Relaxed structures from a DFT study of S on Si's site at the triple Shockley stacking fault (5,3) on (0001) in SiC (P63mc); 4H polytype

They can include metastable forms, forms that only their symmetry keeps from distorting, and reference structures, such as a clean host or a free molecule. Many lattices were held, and may come from another functional. Learned potentials proposed many of the starting structures, and made any amorphous part.

A periodic cell with the fault and a point defect at one site (144 C, 1 S and 143 Si atoms), relaxed in r2SCAN:
288
Lattice="9.2277 -5.3276 0 0 10.6552 0 -1.538 -0.8879 30.1988" pbc="T T T"
Si 4.615 -2.663 0.01
Si 7.691 -2.663 0.009
Si 0.002 0 0.01
Si 3.078 0 0.01
Si 6.154 0 0.01
Si 1.54 2.664 0.01
Si 4.616 2.664 0.01
Si 7.691 2.664 0.01
Si 0.002 5.328 0.01
Si 3.078 5.328 0.01
Si 6.153 5.328 0.01
Si 1.54 7.992 0.01
C 4.618 -2.661 1.902
C 7.694 -2.661 1.902
C 0.005 0.003 1.902
C 3.08 0.003 1.902
C 6.156 0.003 1.902
C 1.542 2.666 1.902
C 4.618 2.666 1.902
C 7.694 2.666 1.902
C 0.004 5.33 1.902
C 3.081 5.33 1.902
C 6.156 5.33 1.902
C 1.543 7.994 1.902
Si 6.157 -3.549 2.528
Si 1.543 -0.885 2.529
Si 4.619 -0.885 2.528
Si 7.695 -0.885 2.529
Si 0.005 1.779 2.529
Si 3.081 1.779 2.528
Si 6.157 1.779 2.529
Si 1.543 4.442 2.528
Si 4.619 4.442 2.529
Si 7.695 4.442 2.528
Si 0.005 7.106 2.528
Si 3.081 7.106 2.529
C 6.159 -3.548 4.414
C 1.545 -0.884 4.415
C 4.62 -0.884 4.414
C 7.696 -0.884 4.414
C 0.007 1.78 4.414
C 3.082 1.78 4.414
C 6.159 1.78 4.414
C 1.544 4.444 4.414
C 4.621 4.444 4.415
C 7.697 4.444 4.414
C 0.007 7.108 4.414
C 3.083 7.108 4.414
Si 7.697 -4.436 5.048
Si 3.083 -1.772 5.049
Si 6.159 -1.772 5.048
Si 1.545 0.892 5.048
Si 4.621 0.892 5.047
Si 7.697 0.892 5.048
Si 0.007 3.556 5.049
Si 3.083 3.556 5.047
Si 6.16 3.556 5.049
Si 1.545 6.22 5.048
Si 4.621 6.22 5.048
Si 0.007 8.884 5.048
C 7.698 -4.435 6.94
C 3.084 -1.772 6.941
C 6.16 -1.771 6.939
C 1.546 0.893 6.94
C 4.623 0.893 6.939
C 7.698 0.893 6.939
C 0.007 3.557 6.941
C 3.084 3.557 6.939
C 6.162 3.557 6.941
C 1.546 6.221 6.939
C 4.622 6.221 6.939
C 0.009 8.884 6.94
Si 6.16 -3.547 7.566
Si 1.546 -0.884 7.566
Si 4.622 -0.883 7.566
Si 7.696 -0.882 7.568
Si 0.008 1.781 7.566
Si 3.084 1.781 7.563
Si 6.161 1.781 7.565
Si 1.546 4.445 7.566
Si 4.623 4.446 7.565
Si 7.7 4.446 7.569
Si 0.008 7.108 7.566
Si 3.084 7.107 7.568
C 6.159 -3.547 9.452
C 1.546 -0.885 9.454
C 4.621 -0.884 9.453
C 7.694 -0.881 9.456
C 0.007 1.781 9.454
C 3.084 1.781 9.451
C 6.161 1.781 9.452
C 1.545 4.444 9.453
C 4.623 4.445 9.452
C 7.702 4.447 9.458
C 0.008 7.108 9.452
C 3.084 7.104 9.456
Si 4.621 -2.661 10.079
Si 7.695 -2.658 10.08
Si 0.012 0.007 10.083
Si 3.084 0.003 10.07
Si 6.155 0.007 10.08
Si 1.544 2.669 10.071
Si 4.624 2.67 10.069
Si 7.7 2.67 10.08
Si 0.006 5.333 10.079
Si 3.083 5.327 10.08
Si 6.162 5.334 10.08
Si 1.546 7.993 10.08
C 4.618 -2.663 11.968
C 7.693 -2.657 11.968
C 0.015 0.008 11.986
C 3.082 0.001 11.966
C 6.149 0.008 11.98
C 1.542 2.668 11.966
C 4.624 2.67 11.961
C 7.699 2.67 11.968
C 0.003 5.33 11.968
C 3.082 5.321 11.98
C 6.162 5.332 11.968
C 1.545 7.99 11.968
Si 7.695 -4.431 12.592
Si 3.08 -1.781 12.588
Si 6.151 -1.773 12.59
Si 1.557 0.899 12.565
Si 4.606 0.902 12.558
Si 7.693 0.895 12.591
Si 3.084 3.538 12.557
Si -0.003 3.557 12.588
Si 6.164 3.558 12.587
Si 1.54 6.213 12.59
Si 4.622 6.215 12.591
Si 0.011 8.879 12.592
C 7.703 -4.434 14.479
C 3.077 -1.782 14.48
C 6.141 -1.759 14.478
C 1.59 0.917 14.509
C 4.562 0.928 14.5
C 7.678 0.892 14.478
C 3.085 3.486 14.5
C -0.005 3.555 14.48
C 6.162 3.557 14.477
C 1.547 6.197 14.478
C 4.612 6.203 14.478
C 0.012 8.888 14.479
Si 6.149 -3.55 15.103
Si 1.55 -0.917 15.121
Si 4.597 -0.912 15.12
Si 7.68 -0.88 15.106
Si -0.019 1.801 15.12
S 3.072 1.773 15.086
Si 6.171 1.803 15.116
Si 1.51 4.437 15.12
Si 4.647 4.441 15.116
Si 7.7 4.445 15.106
Si 0.001 7.1 15.103
Si 3.078 7.09 15.106
C 3.065 1.769 16.915
C 6.146 -3.555 16.99
C 1.53 -0.896 16.993
C 4.609 -0.894 16.992
C 7.682 -0.891 16.991
C -0.011 1.772 16.993
C 6.148 1.773 16.99
C 1.531 4.437 16.992
C 4.61 4.437 16.99
C 7.686 4.437 16.99
C -0.005 7.099 16.99
C 3.07 7.097 16.991
Si 4.607 -2.676 17.622
Si 7.676 -2.664 17.623
Si -0.01 -0.006 17.62
Si 3.068 -0.039 17.61
Si 6.147 -0.005 17.619
Si 1.501 2.675 17.61
Si 4.634 2.674 17.606
Si 7.69 2.664 17.62
Si -0.013 5.326 17.621
Si 3.07 5.325 17.619
Si 6.152 5.326 17.62
Si 1.531 7.979 17.623
C 4.602 -2.67 19.512
C 7.679 -2.671 19.513
C -0.013 -0.008 19.51
C 3.064 0.001 19.497
C 6.142 -0.008 19.509
C 1.534 2.652 19.496
C 4.592 2.65 19.493
C 7.678 2.656 19.511
C -0.01 5.32 19.512
C 3.065 5.321 19.51
C 6.139 5.32 19.512
C 1.526 7.984 19.513
Si 6.141 -3.559 20.139
Si 1.524 -0.894 20.134
Si 4.605 -0.894 20.134
Si 7.68 -0.895 20.138
Si -0.012 1.766 20.134
Si 3.064 1.768 20.136
Si 6.141 1.766 20.132
Si 1.529 4.434 20.134
Si 4.601 4.434 20.132
Si 7.678 4.432 20.138
Si -0.011 7.096 20.139
Si 3.065 7.098 20.139
C 6.143 -3.557 22.024
C 1.532 -0.892 22.02
C 4.604 -0.892 22.019
C 7.681 -0.893 22.023
C -0.006 1.771 22.02
C 3.068 1.77 22.019
C 6.141 1.772 22.019
C 1.53 4.432 22.02
C 4.606 4.432 22.019
C 7.682 4.435 22.023
C -0.008 7.098 22.024
C 3.068 7.097 22.023
Si 1.53 0.883 22.65
Si 4.606 0.883 22.65
Si 3.068 3.546 22.65
Si 6.144 3.547 22.65
Si 7.683 -4.445 22.651
Si 3.068 -1.781 22.65
Si 6.144 -1.78 22.651
Si 7.681 0.883 22.65
Si -0.008 3.547 22.65
Si 1.53 6.21 22.651
Si 4.606 6.209 22.65
Si -0.007 8.875 22.651
C 7.685 -4.443 24.536
C 3.071 -1.78 24.536
C 6.146 -1.779 24.536
C 1.533 0.885 24.536
C 4.609 0.885 24.535
C 7.684 0.885 24.536
C -0.005 3.548 24.536
C 3.071 3.548 24.535
C 6.147 3.548 24.536
C 1.533 6.211 24.536
C 4.609 6.211 24.536
C -0.004 8.876 24.536
Si 4.609 -2.667 25.17
Si 7.685 -2.667 25.17
Si -0.004 -0.003 25.17
Si 3.072 -0.003 25.17
Si 6.147 -0.003 25.17
Si 1.534 2.661 25.17
Si 4.609 2.66 25.17
Si 7.685 2.661 25.17
Si -0.005 5.325 25.17
Si 3.071 5.324 25.17
Si 6.148 5.324 25.169
Si 1.534 7.988 25.17
C 4.612 -2.666 27.062
C 7.688 -2.665 27.062
C -0.002 -0.001 27.062
C 3.074 -0.002 27.062
C 6.15 -0.001 27.062
C 1.536 2.662 27.062
C 4.612 2.662 27.062
C 7.688 2.662 27.062
C -0.002 5.326 27.062
C 3.074 5.326 27.062
C 6.15 5.326 27.062
C 1.536 7.99 27.062
Si 7.688 -4.441 27.689
Si 3.074 -1.777 27.689
Si 6.15 -1.777 27.689
Si 1.537 0.886 27.689
Si 4.612 0.887 27.689
Si 7.688 0.887 27.689
Si -0.001 3.55 27.689
Si 3.075 3.55 27.689
Si 6.15 3.551 27.689
Si 1.537 6.214 27.689
Si 4.612 6.214 27.689
Si -0.001 8.878 27.689
C 7.691 -4.439 29.575
C 3.077 -1.775 29.575
C 6.153 -1.775 29.574
C 1.539 0.888 29.575
C 4.615 0.888 29.575
C 7.691 0.888 29.575
C 0.001 3.552 29.575
C 3.077 3.552 29.575
C 6.153 3.552 29.575
C 1.539 6.216 29.575
C 4.615 6.216 29.575
C 0.001 8.88 29.575

A periodic cell with the fault and a point defect at one site (144 C, 1 S and 143 Si atoms), relaxed in r2SCAN:
288
Lattice="9.2277 -5.3276 0 0 10.6552 0 -1.538 -0.8879 30.1988" pbc="T T T"
Si 4.617 -2.664 0.01
Si 7.693 -2.664 0.01
Si 0.003 0 0.01
Si 3.079 0 0.011
Si 6.155 0 0.01
Si 1.541 2.663 0.011
Si 4.617 2.663 0.01
Si 7.693 2.664 0.01
Si 0.003 5.327 0.01
Si 3.079 5.327 0.01
Si 6.155 5.327 0.01
Si 1.541 7.991 0.01
C 4.619 -2.663 1.9
C 7.695 -2.663 1.9
C 0.005 0.001 1.9
C 3.081 0.001 1.9
C 6.157 0.001 1.9
C 1.543 2.665 1.9
C 4.619 2.665 1.9
C 7.695 2.665 1.9
C 0.005 5.328 1.9
C 3.081 5.328 1.9
C 6.157 5.328 1.9
C 1.543 7.992 1.9
Si 6.157 -3.551 2.529
Si 1.543 -0.887 2.529
Si 4.619 -0.887 2.529
Si 7.695 -0.887 2.529
Si 0.005 1.777 2.529
Si 3.081 1.777 2.529
Si 6.157 1.777 2.529
Si 1.543 4.441 2.529
Si 4.619 4.441 2.529
Si 7.695 4.441 2.529
Si 0.005 7.104 2.529
Si 3.081 7.104 2.529
C 6.158 -3.55 4.413
C 1.544 -0.886 4.413
C 4.62 -0.887 4.412
C 7.696 -0.886 4.412
C 0.006 1.777 4.413
C 3.082 1.777 4.413
C 6.158 1.777 4.412
C 1.544 4.441 4.412
C 4.62 4.441 4.412
C 7.696 4.441 4.412
C 0.006 7.105 4.413
C 3.082 7.105 4.412
Si 7.696 -4.438 5.048
Si 3.082 -1.774 5.047
Si 6.158 -1.774 5.048
Si 1.544 0.89 5.048
Si 4.62 0.889 5.048
Si 7.696 0.889 5.048
Si 0.006 3.553 5.047
Si 3.082 3.553 5.048
Si 6.158 3.553 5.048
Si 1.544 6.217 5.048
Si 4.62 6.217 5.048
Si 0.006 8.881 5.048
C 7.696 -4.438 6.938
C 3.083 -1.774 6.937
C 6.158 -1.774 6.937
C 1.545 0.89 6.938
C 4.621 0.89 6.938
C 7.696 0.89 6.938
C 0.007 3.554 6.937
C 3.082 3.554 6.938
C 6.158 3.554 6.937
C 1.545 6.218 6.937
C 4.62 6.218 6.938
C 0.006 8.881 6.938
Si 6.158 -3.549 7.566
Si 1.545 -0.886 7.566
Si 4.62 -0.886 7.566
Si 7.696 -0.886 7.566
Si 0.007 1.779 7.566
Si 3.083 1.778 7.567
Si 6.158 1.778 7.566
Si 1.544 4.442 7.566
Si 4.62 4.442 7.566
Si 7.696 4.442 7.566
Si 0.007 7.105 7.566
Si 3.082 7.106 7.566
C 6.157 -3.549 9.452
C 1.544 -0.886 9.45
C 4.62 -0.886 9.45
C 7.696 -0.886 9.45
C 0.006 1.779 9.45
C 3.083 1.779 9.452
C 6.158 1.778 9.451
C 1.544 4.442 9.451
C 4.62 4.442 9.451
C 7.695 4.442 9.451
C 0.006 7.105 9.452
C 3.082 7.106 9.45
Si 4.618 -2.661 10.079
Si 7.695 -2.661 10.077
Si 0.006 0.003 10.075
Si 3.082 0.003 10.077
Si 6.158 0.002 10.078
Si 1.544 2.666 10.077
Si 4.621 2.667 10.08
Si 7.696 2.664 10.078
Si 0.005 5.329 10.079
Si 3.082 5.33 10.078
Si 6.156 5.331 10.078
Si 1.544 7.993 10.077
C 4.615 -2.66 11.969
C 7.693 -2.662 11.967
C 0.005 0.002 11.964
C 3.082 0.003 11.966
C 6.156 0.001 11.965
C 1.544 2.667 11.966
C 4.621 2.667 11.971
C 7.694 2.664 11.967
C 0.004 5.326 11.969
C 3.08 5.33 11.965
C 6.154 5.331 11.967
C 1.541 7.992 11.967
Si 7.693 -4.439 12.579
Si 3.076 -1.772 12.59
Si 6.152 -1.773 12.589
Si 1.543 0.89 12.577
Si 4.62 0.889 12.589
Si 7.692 0.886 12.588
Si 0.004 3.549 12.59
Si 3.081 3.556 12.589
Si 6.16 3.556 12.593
Si 1.541 6.214 12.589
Si 4.614 6.218 12.588
Si 0.002 8.881 12.579
C 7.689 -4.439 14.478
C 3.069 -1.771 14.492
C 6.149 -1.776 14.481
C 1.543 0.891 14.474
C 4.618 0.89 14.481
C 7.692 0.884 14.482
C 0.001 3.543 14.492
C 3.08 3.554 14.48
C 6.16 3.556 14.496
C 1.537 6.213 14.481
C 4.612 6.219 14.482
C 0 8.878 14.478
Si 6.146 -3.548 15.095
Si 1.527 -0.88 15.061
Si 4.611 -0.884 15.095
Si 7.688 -0.895 15.096
Si 0.001 1.762 15.061
Si 3.085 1.781 15.094
Si 6.155 1.775 15.097
Si 1.54 4.436 15.094
Si 4.615 4.443 15.097
Si 7.701 4.446 15.064
Si 0 7.097 15.095
Si 3.069 7.105 15.095
C 6.14 -3.55 16.991
C 4.596 -0.887 16.99
C 7.694 -0.909 16.991
C 1.481 -0.848 17.01
C 0.006 1.706 17.01
C 3.083 1.78 16.99
C 6.159 1.782 16.992
C 1.53 4.424 16.99
C 4.622 4.443 16.992
C 7.734 4.466 17.015
C -0.005 7.093 16.992
C 3.06 7.118 16.991
Si 4.599 -2.661 17.62
Si 7.654 -2.673 17.628
S 0.001 0 17.619
Si 3.087 0.029 17.629
Si 6.148 -0.006 17.619
Si 7.699 2.631 17.631
Si 1.569 2.659 17.629
Si 4.619 2.667 17.616
Si -0.005 5.313 17.62
Si 3.069 5.327 17.619
Si 6.128 5.353 17.631
Si 1.512 7.965 17.628
C -0.015 -0.009 19.438
C 4.601 -2.67 19.514
C 7.674 -2.671 19.512
C 3.067 -0.003 19.513
C 6.14 -0.008 19.513
C 1.531 2.658 19.513
C 4.604 2.658 19.513
C 7.678 2.651 19.514
C -0.011 5.319 19.514
C 3.063 5.322 19.513
C 6.135 5.324 19.514
C 1.524 7.981 19.512
Si 6.135 -3.555 20.147
Si 1.558 -0.912 20.129
Si 4.609 -0.896 20.142
Si 7.678 -0.888 20.141
Si -0.011 1.805 20.13
Si 3.071 1.773 20.147
Si 6.136 1.764 20.141
Si 1.528 4.44 20.142
Si 4.596 4.432 20.141
Si 7.646 4.415 20.128
Si -0.011 7.091 20.147
Si 3.07 7.093 20.141
C 6.143 -3.555 22.026
C 1.522 -0.886 22.008
C 4.606 -0.891 22.025
C 7.682 -0.894 22.024
C -0.006 1.761 22.008
C 3.071 1.773 22.027
C 6.146 1.771 22.025
C 1.532 4.434 22.025
C 4.608 4.437 22.024
C 7.693 4.441 22.007
C -0.007 7.097 22.026
C 3.067 7.099 22.024
Si 7.68 -4.442 22.65
Si 3.07 -1.78 22.65
Si 1.535 0.886 22.65
Si -0.006 3.548 22.65
Si 6.144 3.547 22.649
Si -0.006 8.872 22.649
Si 6.144 -1.779 22.656
Si 4.609 0.884 22.657
Si 7.683 0.882 22.656
Si 3.071 3.549 22.657
Si 1.532 6.21 22.657
Si 4.606 6.212 22.656
C 7.687 -4.443 24.532
C 3.069 -1.777 24.533
C 6.147 -1.778 24.538
C 1.534 0.885 24.532
C 4.611 0.885 24.539
C 7.686 0.884 24.538
C -0.004 3.545 24.533
C 3.073 3.549 24.539
C 6.152 3.551 24.532
C 1.534 6.212 24.538
C 4.61 6.213 24.538
C -0.003 8.878 24.532
Si 4.609 -2.665 25.171
Si 7.686 -2.667 25.17
Si -0.003 -0.003 25.17
Si 3.073 -0.002 25.171
Si 6.149 -0.003 25.173
Si 1.536 2.661 25.171
Si 4.613 2.662 25.171
Si 7.688 2.661 25.17
Si -0.003 5.323 25.171
Si 3.073 5.325 25.173
Si 6.149 5.326 25.17
Si 1.534 7.989 25.17
C 4.613 -2.665 27.061
C 7.69 -2.666 27.06
C 0 -0.001 27.06
C 3.076 -0.001 27.061
C 6.152 -0.001 27.062
C 1.538 2.662 27.061
C 4.615 2.663 27.061
C 7.69 2.663 27.06
C 0 5.325 27.061
C 3.076 5.326 27.062
C 6.152 5.327 27.06
C 1.537 7.99 27.06
Si 7.69 -4.441 27.69
Si 3.076 -1.777 27.69
Si 6.152 -1.777 27.69
Si 1.538 0.887 27.69
Si 4.614 0.887 27.69
Si 7.69 0.887 27.69
Si 0 3.55 27.69
Si 3.077 3.551 27.69
Si 6.153 3.551 27.69
Si 1.538 6.214 27.69
Si 4.614 6.215 27.69
Si 0 8.878 27.69
C 7.692 -4.44 29.573
C 3.078 -1.776 29.573
C 6.154 -1.777 29.573
C 1.54 0.887 29.573
C 4.616 0.888 29.573
C 7.692 0.888 29.573
C 0.002 3.551 29.574
C 3.079 3.551 29.573
C 6.155 3.551 29.573
C 1.54 6.215 29.573
C 4.617 6.215 29.573
C 0.003 8.879 29.573

A periodic cell with the fault and a point defect at one site (144 C, 1 S and 143 Si atoms), relaxed in r2SCAN:
288
Lattice="9.2277 -5.3276 0 0 10.6552 0 -1.538 -0.8879 30.1988" pbc="T T T"
Si 4.616 -2.663 0.009
Si 7.692 -2.663 0.009
Si 0.002 0.001 0.009
Si 3.078 0.001 0.009
Si 6.154 0.001 0.009
Si 1.54 2.665 0.009
Si 4.616 2.665 0.009
Si 7.692 2.665 0.009
Si 0.002 5.329 0.009
Si 3.078 5.329 0.009
Si 6.154 5.329 0.009
Si 1.54 7.992 0.009
C 4.619 -2.661 1.903
C 7.695 -2.661 1.903
C 0.005 0.003 1.903
C 3.081 0.003 1.903
C 6.157 0.003 1.903
C 1.543 2.667 1.903
C 4.619 2.667 1.903
C 7.695 2.667 1.903
C 0.005 5.33 1.903
C 3.081 5.33 1.903
C 6.157 5.331 1.903
C 1.543 7.994 1.903
Si 6.157 -3.549 2.528
Si 1.543 -0.885 2.527
Si 4.619 -0.885 2.527
Si 7.695 -0.885 2.528
Si 0.005 1.779 2.527
Si 3.082 1.779 2.527
Si 6.157 1.779 2.528
Si 1.543 4.443 2.527
Si 4.62 4.443 2.528
Si 7.695 4.443 2.528
Si 0.006 7.106 2.528
Si 3.081 7.106 2.528
C 6.159 -3.547 4.416
C 1.545 -0.884 4.415
C 4.621 -0.884 4.415
C 7.696 -0.884 4.416
C 0.007 1.78 4.415
C 3.083 1.78 4.415
C 6.159 1.781 4.416
C 1.545 4.444 4.415
C 4.622 4.444 4.416
C 7.697 4.444 4.416
C 0.008 7.107 4.416
C 3.083 7.107 4.416
Si 7.697 -4.435 5.047
Si 3.083 -1.772 5.047
Si 6.158 -1.771 5.049
Si 1.545 0.892 5.044
Si 4.622 0.892 5.046
Si 7.697 0.892 5.048
Si 0.007 3.556 5.047
Si 3.084 3.557 5.046
Si 6.161 3.557 5.05
Si 1.545 6.218 5.049
Si 4.621 6.22 5.048
Si 0.007 8.883 5.047
C 7.698 -4.434 6.942
C 3.084 -1.772 6.941
C 6.157 -1.769 6.944
C 1.547 0.893 6.939
C 4.624 0.894 6.94
C 7.699 0.893 6.94
C 0.008 3.557 6.941
C 3.086 3.558 6.94
C 6.165 3.559 6.946
C 1.547 6.217 6.944
C 4.622 6.221 6.94
C 0.009 8.883 6.942
Si 6.158 -3.545 7.567
Si 1.547 -0.884 7.558
Si 4.618 -0.88 7.568
Si 7.696 -0.882 7.567
Si 0.007 1.782 7.558
Si 3.087 1.782 7.556
Si 6.163 1.782 7.567
Si 1.546 4.44 7.568
Si 4.625 4.446 7.567
Si 7.703 4.447 7.571
Si 0.009 7.106 7.567
Si 3.084 7.106 7.567
C 3.087 1.782 9.448
C 6.156 -3.544 9.454
C 1.545 -0.886 9.452
C 4.613 -0.878 9.466
C 7.694 -0.884 9.453
C 0.006 1.781 9.452
C 6.163 1.783 9.453
C 1.546 4.434 9.466
C 4.625 4.445 9.453
C 7.707 4.449 9.471
C 0.009 7.103 9.454
C 3.082 7.105 9.453
Si 3.07 0.015 10.049
Si 1.548 2.651 10.049
Si 4.615 -2.66 10.08
Si 7.689 -2.657 10.078
Si 0.021 0.012 10.055
Si 6.157 0.009 10.081
Si 4.628 2.672 10.077
Si 7.702 2.665 10.082
Si 0.004 5.327 10.08
Si 3.086 5.328 10.081
Si 6.159 5.338 10.082
Si 1.544 7.987 10.078
C 7.688 -2.659 11.966
C 4.605 -2.645 11.963
C 0.054 0.031 11.996
C 3.027 0.042 11.988
C 6.143 0.006 11.964
C 1.55 2.6 11.988
C 4.627 2.671 11.963
C 7.705 2.674 11.965
C 0.012 5.311 11.963
C 3.076 5.317 11.964
C 6.168 5.335 11.965
C 1.542 7.987 11.966
Si 7.673 -4.413 12.613
Si 3.062 -1.798 12.612
Si 6.144 -1.767 12.598
S 1.538 0.887 12.586
Si 4.636 0.918 12.609
Si 7.693 0.886 12.595
Si -0.026 3.55 12.612
Si 3.113 3.555 12.609
Si 6.165 3.559 12.597
Si 1.542 6.204 12.598
Si 4.614 6.219 12.596
Si 0.015 8.851 12.613
C 1.531 0.884 14.399
C 7.682 -4.441 14.481
C 3.075 -1.779 14.479
C 6.147 -1.777 14.478
C 4.614 0.887 14.478
C 7.688 0.885 14.477
C -0.003 3.552 14.479
C 3.075 3.552 14.477
C 6.151 3.551 14.477
C 1.535 6.211 14.478
C 4.611 6.215 14.477
C -0.005 8.873 14.481
Si 6.141 -3.55 15.107
Si 1.533 -0.927 15.094
Si 4.613 -0.891 15.104
Si 7.68 -0.887 15.106
Si -0.036 1.791 15.094
Si 3.101 1.79 15.09
Si 6.155 1.778 15.104
Si 1.535 4.44 15.104
Si 4.617 4.441 15.104
Si 7.683 4.435 15.105
Si -0.004 7.092 15.107
Si 3.072 7.094 15.105
C 6.143 -3.558 16.989
C 1.529 -0.883 16.972
C 4.606 -0.893 16.987
C 7.682 -0.893 16.988
C 0 1.765 16.972
C 3.056 1.764 16.968
C 6.143 1.77 16.988
C 1.53 4.434 16.987
C 4.604 4.435 16.988
C 7.681 4.434 16.988
C -0.009 7.098 16.989
C 3.068 7.099 16.988
Si 4.606 -2.669 17.619
Si 7.681 -2.67 17.612
Si -0.011 -0.007 17.614
Si 3.068 -0.007 17.613
Si 6.144 -0.006 17.619
Si 1.529 2.66 17.613
Si 4.604 2.657 17.609
Si 7.681 2.658 17.619
Si -0.008 5.322 17.619
Si 3.067 5.323 17.619
Si 6.142 5.322 17.619
Si 1.529 7.986 17.612
C 4.604 -2.67 19.511
C 7.682 -2.672 19.506
C -0.01 -0.006 19.507
C 3.064 -0.006 19.505
C 6.141 -0.007 19.511
C 1.527 2.656 19.505
C 4.599 2.655 19.503
C 7.678 2.657 19.511
C -0.01 5.321 19.511
C 3.065 5.322 19.511
C 6.141 5.32 19.511
C 1.528 7.988 19.506
Si 6.143 -3.558 20.134
Si 1.528 -0.893 20.134
Si 4.604 -0.894 20.135
Si 7.681 -0.895 20.134
Si -0.009 1.769 20.134
Si 3.065 1.769 20.133
Si 6.14 1.769 20.133
Si 1.528 4.433 20.135
Si 4.603 4.432 20.133
Si 7.68 4.433 20.135
Si -0.01 7.098 20.134
Si 3.066 7.098 20.134
C 6.145 -3.556 22.022
C 1.53 -0.892 22.022
C 4.605 -0.892 22.022
C 7.682 -0.893 22.022
C -0.007 1.771 22.022
C 3.068 1.771 22.021
C 6.143 1.771 22.021
C 1.53 4.434 22.022
C 4.606 4.434 22.021
C 7.683 4.435 22.022
C -0.007 7.099 22.022
C 3.068 7.099 22.022
Si 7.683 -4.444 22.649
Si 3.069 -1.78 22.649
Si 6.144 -1.78 22.649
Si 1.531 0.883 22.649
Si 4.606 0.884 22.649
Si 7.682 0.884 22.648
Si -0.007 3.547 22.649
Si 3.069 3.547 22.649
Si 6.145 3.547 22.649
Si 1.531 6.211 22.649
Si 4.607 6.211 22.648
Si -0.007 8.875 22.649
C 7.686 -4.442 24.537
C 3.071 -1.779 24.537
C 6.147 -1.779 24.537
C 1.534 0.885 24.537
C 4.609 0.885 24.537
C 7.685 0.885 24.536
C -0.004 3.549 24.537
C 3.072 3.549 24.537
C 6.148 3.549 24.537
C 1.534 6.213 24.537
C 4.61 6.213 24.536
C -0.004 8.877 24.537
Si 4.61 -2.667 25.169
Si 7.686 -2.666 25.169
Si -0.004 -0.002 25.169
Si 3.072 -0.002 25.169
Si 6.148 -0.002 25.168
Si 1.534 2.661 25.169
Si 4.61 2.661 25.169
Si 7.686 2.661 25.169
Si -0.004 5.325 25.168
Si 3.072 5.325 25.168
Si 6.148 5.325 25.168
Si 1.534 7.989 25.169
C 4.613 -2.665 27.063
C 7.689 -2.665 27.063
C -0.001 -0.001 27.063
C 3.075 -0.001 27.063
C 6.151 -0.001 27.063
C 1.537 2.663 27.063
C 4.613 2.663 27.063
C 7.689 2.663 27.063
C -0.001 5.327 27.063
C 3.075 5.327 27.063
C 6.151 5.327 27.063
C 1.537 7.991 27.063
Si 7.689 -4.44 27.688
Si 3.075 -1.777 27.688
Si 6.151 -1.777 27.688
Si 1.537 0.887 27.688
Si 4.613 0.887 27.688
Si 7.689 0.887 27.688
Si -0.001 3.551 27.688
Si 3.075 3.551 27.688
Si 6.151 3.551 27.688
Si 1.537 6.215 27.688
Si 4.613 6.215 27.688
Si -0.001 8.879 27.688
C 7.692 -4.439 29.576
C 3.078 -1.775 29.576
C 6.154 -1.775 29.576
C 1.54 0.889 29.576
C 4.616 0.889 29.576
C 7.692 0.889 29.576
C 0.002 3.553 29.576
C 3.078 3.553 29.576
C 6.154 3.552 29.576
C 1.54 6.216 29.576
C 4.616 6.216 29.576
C 0.002 8.88 29.576
